Relaxed point defects in Ca4Sb2Al2Se3 (P-3m1)

Each is one defect in a periodic cell, named by the atoms that it adds and removes. Nearby atoms may have rearranged, and its site needn't be the most stable one. Unless it was free, the lattice is the bulk crystal's, which may come from another functional.

One Se vacancy (Al28Ca56Sb28Se41), relaxed in r2SCAN:
153
Lattice="-10.6168 -3.6778 0 8.4934 -7.3555 0 0 0 38.3478" pbc="T T T"
Ca -4.248 -7.355 0.005
Ca 0 -7.356 0.005
Ca 4.248 -7.355 0.005
Ca -6.371 -3.678 0.005
Ca -2.123 -3.678 0.003
Ca 2.123 -3.679 0.005
Ca 0 0 0.005
Sb -2.124 -8.579 2.076
Sb 2.126 -8.582 2.076
Sb -8.495 -4.906 2.076
Sb -4.246 -4.902 2.08
Sb -0.002 -4.904 2.08
Sb 4.247 -4.904 2.08
Sb -2.122 -1.227 2.08
Al 0 -9.807 3.204
Al -6.37 -6.128 3.21
Al -2.124 -6.129 3.216
Al 2.122 -6.13 3.21
Al 6.371 -6.131 3.21
Al -4.246 -2.451 3.216
Al 0 -2.453 3.216
Al 0 -9.807 5.777
Al -6.373 -6.127 5.785
Al -2.131 -6.128 5.791
Al 2.123 -6.134 5.785
Al 6.374 -6.128 5.785
Al 0.002 -2.459 5.791
Al -4.242 -2.446 5.791
Sb -2.12 -8.582 6.915
Sb 2.121 -8.584 6.915
Sb -8.494 -4.9 6.915
Sb -4.255 -4.899 6.924
Sb 0 -4.913 6.924
Sb 4.247 -4.904 6.912
Sb -2.116 -1.221 6.924
Ca -2.11 -11.024 9.006
Ca -4.246 -7.357 8.994
Ca 0.001 -7.371 9.006
Ca 4.245 -7.356 8.994
Ca -6.385 -3.671 9.006
Ca -2.123 -3.678 8.996
Ca 2.124 -3.676 8.994
Se -6.371 -6.129 10.678
Se -2.121 -6.132 10.678
Se 2.123 -6.131 10.678
Se 6.371 -6.13 10.678
Se -4.25 -2.452 10.678
Se 0.001 -2.449 10.678
Ca -2.116 -8.587 12.366
Ca 2.115 -8.586 12.366
Ca -8.493 -4.894 12.366
Ca -4.246 -4.904 12.375
Ca 0 -4.903 12.375
Ca 4.247 -4.904 12.374
Ca -2.124 -1.227 12.375
Se -4.239 -7.361 14.066
Se 0 -7.36 14.064
Se 4.238 -7.36 14.066
Se -10.613 -3.676 14.064
Se -6.373 -3.676 14.064
Se -2.123 -3.678 14.074
Se 2.124 -3.668 14.066
Ca 0 -9.807 15.768
Ca -6.368 -6.129 15.768
Ca -2.123 -6.131 15.77
Ca 2.122 -6.128 15.768
Ca 6.369 -6.132 15.768
Ca -4.248 -2.452 15.77
Ca 0.001 -2.451 15.77
Se -2.124 -8.583 17.468
Se 2.123 -8.58 17.468
Se -8.492 -4.904 17.468
Se -4.247 -4.904 17.468
Se 0 -4.904 17.468
Se 4.247 -4.904 17.466
Se -2.123 -1.226 17.468
Ca -4.247 -7.356 19.168
Ca 0 -7.356 19.168
Ca 4.246 -7.355 19.168
Ca -6.37 -3.677 19.168
Ca -2.123 -3.678 19.168
Ca 2.124 -3.678 19.168
Ca 0 0 19.168
Se 0 -9.807 20.867
Se -6.37 -6.13 20.866
Se -2.124 -6.13 20.866
Se 2.123 -6.129 20.866
Se 6.37 -6.13 20.866
Se -4.247 -2.452 20.866
Se 0 -2.452 20.866
Ca -2.123 -8.581 22.567
Ca 2.123 -8.581 22.567
Ca -8.493 -4.904 22.567
Ca -4.247 -4.904 22.567
Ca 0 -4.904 22.567
Ca 4.247 -4.904 22.567
Ca -2.123 -1.226 22.567
Se -4.247 -7.355 24.265
Se 0 -7.356 24.265
Se 4.247 -7.356 24.265
Se -6.37 -3.678 24.265
Se -2.123 -3.678 24.265
Se 2.123 -3.678 24.265
Se 0 0 24.265
Ca 0 -9.807 25.965
Ca -6.37 -6.13 25.965
Ca -2.123 -6.13 25.965
Ca 2.123 -6.13 25.965
Ca 6.37 -6.13 25.965
Ca -4.247 -2.452 25.965
Ca 0 -2.452 25.965
Se -2.123 -8.581 27.664
Se 2.123 -8.581 27.664
Se -8.493 -4.904 27.664
Se -4.247 -4.904 27.665
Se 0 -4.904 27.665
Se 4.247 -4.904 27.665
Se -2.123 -1.226 27.665
Ca -4.247 -7.356 29.354
Ca 0 -7.355 29.354
Ca 4.247 -7.356 29.354
Ca -6.37 -3.678 29.354
Ca -2.123 -3.678 29.354
Ca 2.123 -3.678 29.354
Ca 0 0 29.354
Sb 0 -9.807 31.436
Sb -6.37 -6.13 31.438
Sb -2.123 -6.13 31.438
Sb 2.123 -6.129 31.438
Sb 6.37 -6.13 31.438
Sb -4.247 -2.452 31.438
Sb 0 -2.452 31.438
Al -2.123 -8.582 32.57
Al 2.123 -8.581 32.57
Al -8.493 -4.904 32.57
Al -4.247 -4.904 32.57
Al 0 -4.904 32.57
Al 4.247 -4.904 32.571
Al -2.124 -1.226 32.57
Al -2.123 -8.582 35.144
Al 2.123 -8.582 35.144
Al -8.493 -4.903 35.144
Al -4.247 -4.904 35.145
Al 0 -4.904 35.145
Al 4.247 -4.904 35.146
Al -2.124 -1.226 35.145
Sb 0 -9.807 36.278
Sb -6.371 -6.129 36.278
Sb -2.123 -6.13 36.278
Sb 2.123 -6.13 36.278
Sb 6.371 -6.129 36.278
Sb -4.247 -2.452 36.278
Sb 0 -2.452 36.278
